Relaxed surfaces of YZnAsS (R3m)

Miller indices refer to the conventional cell with roughly a = 4.0 Å, c = 19.8 Å. A slab's termination, or an adsorbate's site, needn't be the most stable one. Unless it was free, the lattice is the bulk crystal's, which may come from another functional.

A (10-11) slab (5 As, 5 S, 5 Y and 5 Zn atoms), relaxed in r2SCAN+rVV10 with the first 9 atoms held:
20
Lattice="4.0084 0 0 -2.0042 6.7052 0 0 0 30.6918" pbc="T T F"
Y 2.004 0.559 11.97
As 0 2.619 12.784
S 0 6.299 14.489
Zn 0 4.031 14.886
Y 0 1.158 15.389
As 2.004 3.218 16.203
S 0 0.193 17.908
Zn 2.004 4.63 18.305
Y 2.004 1.757 18.809
S 0 5.214 7.53
Zn 0 3.225 8.586
Y 2.004 6.618 8.57
As 2.004 2.02 9.268
S 2.004 5.691 11.017
Zn 2.004 3.446 11.551
As 0 3.817 19.545
S 2.004 0.878 21.335
Zn 0 5.341 21.731
Y 0 2.528 22.169
As 2.004 4.417 22.867

A (11-20) slab (7 As, 7 S, 7 Y and 7 Zn atoms), relaxed in r2SCAN+rVV10:
28
Lattice="6.9428 0 0 2.3143 6.6046 0 0 0 27.3253" pbc="T T F"
S 7.057 5.233 7.543
As 2.272 1.732 7.554
Y 6.95 0.071 7.87
Zn 7.387 3.114 8.259
Y 5.774 6.494 9.501
Zn 3.295 2.815 9.57
As 5.711 1.874 9.664
S 3.432 5.135 9.664
S 6.896 5.177 11.633
As 2.275 1.806 11.651
Zn 6.934 2.875 11.7
Y 9.228 6.545 11.695
As 5.735 1.828 13.663
Zn 3.39 2.831 13.663
S 3.436 5.134 13.663
Y 5.744 6.534 13.663
Zn 6.934 2.875 15.625
Y 9.228 6.545 15.63
As 2.275 1.806 15.674
S 6.896 5.177 15.692
As 5.711 1.874 17.661
S 3.432 5.135 17.662
Zn 3.295 2.815 17.755
Y 5.774 6.494 17.824
Zn 7.387 3.114 19.066
Y 6.95 0.071 19.456
As 2.272 1.732 19.772
S 7.057 5.233 19.782

A (10-14) slab (10 As, 10 S, 10 Y and 10 Zn atoms), relaxed in r2SCAN+rVV10 with the first 16 atoms held:
40
Lattice="8.0168 0 0 0 8.065 0 0 0 29.514" pbc="T T F"
S 0 0.16 12.014
S 4.008 0.16 12.014
As 0 4.169 12.031
As 4.008 4.169 12.031
Y 2.004 1.959 12.167
Y 6.013 1.959 12.167
Zn 0 6.34 13.336
Zn 4.008 6.34 13.336
S 2.004 2.152 14.857
S 6.013 2.152 14.857
As 2.004 6.162 14.874
As 6.013 6.162 14.874
Y 0 3.951 15.009
Y 4.008 3.951 15.009
Zn 2.004 0.267 16.178
Zn 6.013 0.267 16.178
S 2.017 6.29 9.029
S 5.998 6.289 9.029
As 2.102 2.095 9.225
As 5.913 2.092 9.22
Y 4.008 8.009 9.381
Y 8.016 7.974 9.375
Zn 8.015 2.986 9.703
Zn 2.209 4.446 10.346
Zn 5.8 4.44 10.339
As 0.006 0.07 17.7
As 4.002 0.066 17.696
S 4.044 4.158 17.708
S 7.982 4.154 17.704
Y 6.014 5.988 17.835
Y 2.004 5.917 17.901
Zn 0.118 2.278 19.001
Zn 3.891 2.276 18.997
As 6.013 1.88 20.521
As 2.006 2.056 20.604
S 2.005 6.117 20.575
Y 0.167 7.985 20.563
Y 3.842 7.985 20.565
S 6.013 6.252 20.664
Zn 6.008 4.091 20.887

A (0001) slab (2 As, 2 S, 2 Y and 2 Zn atoms), relaxed in r2SCAN+rVV10 with the first 4 atoms held:
8
Lattice="4.0084 0 0 -2.0042 3.4714 0 0 0 26.2071" pbc="T T F"
As 2.004 1.157 10.924
Zn 0 2.314 11.953
S 0 2.314 14.255
Y 2.004 1.157 15.641
S 0 0 7.641
Y 0 2.314 8.847
As 0 0 17.739
Zn 2.004 1.157 18.506

A (10-17) slab (7 As, 7 S, 7 Y and 7 Zn atoms), relaxed in r2SCAN+rVV10 with the first 12 atoms held:
28
Lattice="4.0084 0 0 -2.0042 10.4513 0 0 0 29.5372" pbc="T T F"
As 2.004 4.445 12.037
Zn 2.004 6.888 12.703
Y 0 2.355 12.769
S 2.004 0.582 13.112
As 0 7.135 14.231
Zn 0 9.579 14.896
Y 2.004 5.045 14.963
S 0 3.272 15.306
As 2.004 9.825 16.425
Zn 0 1.818 17.09
Y 0 7.735 17.157
S 2.004 5.963 17.5
As 0 9.432 7.756
Zn 2.004 1.289 8.407
Y 2.004 7.409 8.416
S 0 5.67 8.612
As 0 1.801 9.817
Zn 0 4.286 10.424
Y 0 9.998 10.617
S 2.004 8.284 10.947
As 2.004 2.009 18.599
Zn 2.004 4.415 19.218
Y 2.004 10.44 19.332
S 0 8.665 19.768
Zn 0 6.717 20.672
As 0 4.5 20.888
Y 2.004 2.452 21.42
S 0 0.843 21.894
